Relaxed structures: P21/c Ba3As14(001) on Pca21 HfO2(100)

1 cell of Ba3As14(001) on 4 of HfO2(100), with [100] along [011]; the film is strained by +4.0% and +3.2% in the plane and −2.8% along its normal. The learned potential PET-MAD placed the film on the substrate, for up to three pairs of terminations. DFT then relaxed up to 6 Å on each side of the interface, with the rest of the substrate held and the rest of the film rigid, and the same atoms of each slab alone.

The interface (70 As, 15 Ba, 56 Hf and 112 O atoms), relaxed in r2SCAN+rVV10:
253
Lattice="5.0147 5.0371 0 -10.0294 10.0742 0 0 0 60.48" pbc="T T F"
O 0.014 3.817 7.547
O -5 8.854 7.547
O 0.014 8.854 7.547
O -5 13.891 7.547
O -2.552 6.164 7.732
O 2.463 6.164 7.732
O -7.566 11.201 7.732
O -2.552 11.201 7.732
Hf 1.203 2.534 8.481
Hf -3.812 7.571 8.481
Hf 1.203 7.571 8.481
Hf -3.812 12.608 8.481
Hf -1.223 4.989 8.663
Hf 3.792 4.989 8.663
Hf -6.237 10.026 8.663
Hf -1.223 10.026 8.663
O -2.295 3.434 9.349
O 2.72 3.434 9.349
O -7.309 8.472 9.349
O -2.295 8.471 9.349
O 0.083 1.285 9.598
O -4.932 6.323 9.598
O 0.083 6.323 9.598
O -4.932 11.36 9.598
O 0.109 3.794 10.137
O -4.905 8.831 10.137
O 0.11 8.831 10.137
O -4.905 13.868 10.137
O -2.277 5.881 10.475
O 2.738 5.881 10.475
O -7.291 10.919 10.475
O -2.277 10.919 10.475
Hf -1.196 2.518 11.071
Hf -6.211 7.554 11.071
Hf -1.197 7.554 11.071
Hf -6.211 12.592 11.071
Hf -3.836 5.009 11.397
Hf 1.179 5.009 11.397
Hf -8.851 10.046 11.397
Hf -3.836 10.046 11.397
O -2.835 3.27 11.968
O 2.18 3.27 11.968
O -7.85 8.307 11.968
O -2.835 8.307 11.968
O -0.183 1.26 12.388
O -5.198 6.297 12.388
O -0.183 6.297 12.388
O -5.198 11.334 12.388
O -0.191 3.772 12.695
O -5.206 8.809 12.695
O -0.191 8.809 12.695
O -5.206 13.846 12.695
O -2.869 5.731 13.183
O 2.146 5.731 13.183
O -7.884 10.768 13.183
O -2.869 10.768 13.183
Hf 1.165 2.521 13.701
Hf -3.849 7.559 13.701
Hf 1.165 7.559 13.701
Hf -3.85 12.596 13.701
Hf -1.165 5.04 14.042
Hf 3.849 5.04 14.042
Hf -6.18 10.077 14.042
Hf -1.165 10.077 14.042
O -2.146 3.213 14.561
O 2.869 3.213 14.561
O -7.16 8.25 14.561
O -2.146 8.25 14.561
O 0.203 1.261 15.098
O -4.812 6.298 15.098
O 0.203 6.298 15.098
O -4.812 11.335 15.098
O 0.203 3.779 15.257
O -4.812 8.816 15.257
O 0.203 8.816 15.257
O -4.812 13.854 15.257
O -2.146 5.731 15.794
O 2.869 5.731 15.794
O -7.16 10.768 15.794
O -2.146 10.768 15.794
Hf -1.165 2.522 16.313
Hf -6.18 7.559 16.313
Hf -1.165 7.559 16.313
Hf -6.18 12.596 16.313
Hf -3.849 5.04 16.654
Hf 1.165 5.04 16.654
Hf -8.864 10.077 16.654
Hf -3.849 10.077 16.654
O -2.869 3.213 17.172
O 2.146 3.213 17.172
O -7.884 8.25 17.172
O -2.869 8.25 17.172
O -0.203 1.261 17.709
O -5.218 6.298 17.709
O -0.203 6.298 17.709
O -5.218 11.335 17.709
O -0.203 3.779 17.868
O -5.218 8.816 17.868
O -0.203 8.816 17.868
O -5.218 13.854 17.868
O -2.869 5.731 18.405
O 2.146 5.731 18.405
O -7.884 10.768 18.405
O -2.869 10.768 18.405
Hf 1.165 2.521 18.924
Hf -3.849 7.559 18.924
Hf 1.165 7.559 18.924
Hf -3.85 12.596 18.924
Hf -1.165 5.04 19.265
Hf 3.849 5.04 19.265
Hf -6.18 10.077 19.265
Hf -1.165 10.077 19.265
O -2.146 3.213 19.783
O 2.869 3.213 19.783
O -7.16 8.25 19.783
O -2.146 8.25 19.783
O -4.828 11.331 20.244
O 0.162 1.273 20.274
O -4.788 6.278 20.287
O 0.196 6.293 20.3
O -4.793 8.819 20.449
O -4.79 13.853 20.542
O 0.182 3.79 20.583
O 0.194 8.81 20.566
O -7.204 10.816 20.988
O -2.157 10.828 20.996
O -2.157 5.742 21.064
O 2.837 5.745 21.051
Hf -6.134 7.564 21.513
Hf -6.197 12.615 21.543
Hf -1.161 2.481 21.577
Hf -1.16 7.534 21.558
Hf -3.861 10.112 21.806
Hf -3.846 5.007 21.92
Hf 1.187 5.013 21.948
Hf -8.792 10.02 21.933
O -2.798 8.335 22.376
O -2.789 3.293 22.53
O 2.194 3.26 22.469
O -7.626 8.426 22.584
O -5.169 11.361 22.706
O -0.129 1.216 22.841
O -5.211 6.236 22.83
O -0.155 6.299 22.91
O -5.14 8.846 23.027
O -5.2 13.771 23.258
O -0.079 3.748 23.352
O -0.157 8.847 23.365
O -2.943 10.901 23.646
O -2.87 5.9 23.74
O 2.232 5.891 23.739
O -7.788 10.784 23.683
Hf -3.788 7.675 24.101
Hf 1.32 2.37 24.288
Hf 1.156 7.535 24.334
Hf -1.232 4.999 24.424
Hf 3.892 5.044 24.442
Hf -6.704 9.203 24.459
Hf -1.267 10.291 24.5
Hf -4.422 12.012 24.471
O -5.633 7.332 25.029
O -2.439 8.687 25.064
O -2.333 3.521 25.196
O 2.742 3.496 25.191
O -8.332 8.428 25.333
O -5.52 10.595 25.344
O 0.012 1.308 25.435
O -0.068 6.145 25.586
As 0.348 9.153 26.686
As -2.692 11.224 27.052
As -3.763 6.192 27.456
As -5.822 7.563 27.618
As -1.801 9.115 27.741
Ba -0.285 6.379 28.276
As -4.913 6.493 29.637
Ba -4.315 9.706 29.714
As -0.995 9.466 29.998
As -5.53 12.67 30.038
As -3.303 12.749 30.929
As -2.087 4.758 31.188
As -2.184 7.161 31.173
Ba 0.01 0.751 31.42
As 1.48 6.417 31.472
As 0.366 4.294 31.619
As -6.671 11.725 31.979
As -0.287 7.752 32.587
As -3.195 11.007 32.77
As -5.359 9.914 33.024
Ba -4.539 6.274 33.423
As -3.626 13.348 33.366
As -6.041 13.511 33.443
As -1.221 4.402 33.511
As -1.091 6.538 34.557
Ba 2.388 6.379 34.723
As 0.849 1.161 34.895
As 0.967 3.312 35.913
As -4.246 4.265 36.006
Ba -5.746 11.495 36.026
As -1.645 9.472 36.06
As -4.906 7.872 36.421
As -2.083 11.895 36.524
As -9.848 9.914 36.84
As -3.628 6.077 37.504
As -0.62 3.289 37.803
As 3.374 6.14 37.919
As 1.804 2.876 38.256
Ba -0.216 7.059 38.326
As -8.028 10.544 38.324
As -2.068 10.293 38.411
As -4.942 5.425 39.459
Ba -5.126 8.909 39.616
As -5.326 12.387 39.78
As -3.171 12.552 40.804
Ba -0.024 0.679 40.901
As -2.235 7.276 40.919
As -2.036 4.87 40.958
As 1.407 6.634 41.314
As 0.39 4.447 41.413
As -6.633 11.724 41.738
As -0.409 7.889 42.406
As -3.152 10.953 42.688
As -5.336 9.937 42.812
Ba -4.516 6.297 43.212
As -3.603 13.372 43.154
As -6.017 13.534 43.231
As -1.198 4.426 43.299
As -1.067 6.561 44.345
Ba 2.411 6.402 44.511
As 0.872 1.184 44.683
As 0.991 3.335 45.702
As -4.223 4.289 45.794
As -1.622 9.495 45.848
Ba -5.723 11.519 45.814
As -4.883 7.896 46.209
As -2.06 11.919 46.312
As -9.901 9.948 46.603
As -3.629 6.078 47.3
As -0.556 3.357 47.63
As 3.346 6.252 47.716
Ba -0.346 7.096 47.814
As 1.851 2.855 48.05
As -8.046 10.514 48.028
As -2.044 10.291 48.231
As -4.896 5.367 49.245
Ba -5.458 8.744 49.456
As -5.267 12.217 49.527
Ba 0.004 0.355 50.59
As -3.282 12.503 50.791
As -6.778 11.635 51.4
As -5.498 9.895 52.51
As -3.455 11.02 52.772
As -6.418 13.529 52.833
As -4.085 13.374 53.078

The strained slab of P21/c Ba3As14(001) alone (70 As and 15 Ba atoms), relaxed in r2SCAN+rVV10:
85
Lattice="5.0147 5.0371 0 -10.0294 10.0742 0 0 0 40.32" pbc="T T F"
As -0.948 10.094 6.724
As -3.621 4.872 6.9
As -6.52 7.447 7.065
As -4.398 8.469 7.224
As -3.197 6.727 8.369
As -1.707 10.981 9.041
Ba -0.005 8.007 9.183
As -4.7 6.163 10.291
Ba -4.551 9.579 10.254
As -5.248 12.985 10.54
As -3.049 13.094 11.454
As -1.833 5.417 11.705
As -1.986 7.829 11.765
Ba 0.276 1.191 11.944
As 0.584 4.912 12.149
As 1.679 7.057 12.081
As -6.431 12.224 12.513
As -0.11 8.375 13.179
As -2.969 11.488 13.347
As -5.131 10.436 13.565
As -8.412 8.834 13.907
Ba -4.311 6.796 13.964
As -5.812 14.034 13.983
As -0.993 4.925 14.052
As -0.862 7.061 15.098
Ba 2.616 6.901 15.264
As 1.077 1.683 15.435
As 1.196 3.834 16.454
As -4.018 4.788 16.547
As -1.417 9.994 16.601
Ba -5.517 12.018 16.567
As -4.678 8.395 16.962
As -6.869 7.38 17.065
As -9.62 10.436 17.381
As -3.399 6.599 18.045
As -0.392 3.811 18.344
As -1.412 1.626 18.46
As 2.032 3.398 18.797
Ba 0.013 7.582 18.867
As -7.799 11.067 18.865
As -1.84 10.815 18.952
As -4.714 5.948 20
Ba -4.897 9.431 20.157
As -5.097 12.91 20.321
As -7.957 8.037 21.345
Ba 0.204 1.201 21.442
As -1.808 5.393 21.499
As -2.006 7.799 21.46
As 1.635 7.157 21.855
As 0.619 4.97 21.954
As -6.405 12.246 22.278
As -0.181 8.412 22.947
As -2.923 11.476 23.229
As -5.107 10.46 23.353
As -8.389 8.857 23.695
As -0.969 4.948 23.84
Ba -4.287 6.819 23.752
As -5.789 14.057 23.772
As -0.839 7.084 24.886
Ba 2.64 6.925 25.052
As 1.101 1.707 25.224
As 1.219 3.858 26.242
As -3.994 4.811 26.335
As -1.393 10.018 26.389
Ba -5.494 12.041 26.355
As -4.654 8.418 26.75
As -6.846 7.404 26.853
As 0.357 0.396 27.144
As -3.401 6.601 27.841
As -0.328 3.88 28.171
As -1.44 1.737 28.257
Ba -0.118 7.619 28.354
As 2.08 3.377 28.591
As -7.818 11.036 28.569
As -1.816 10.813 28.772
As -4.667 5.889 29.786
Ba -5.23 9.267 29.996
As -5.039 12.739 30.067
Ba 0.233 0.878 31.131
As -3.054 13.026 31.332
As -6.55 12.158 31.941
As -5.27 10.418 33.051
As -3.226 11.542 33.313
As 3.84 3.978 33.374
As -3.857 13.896 33.619
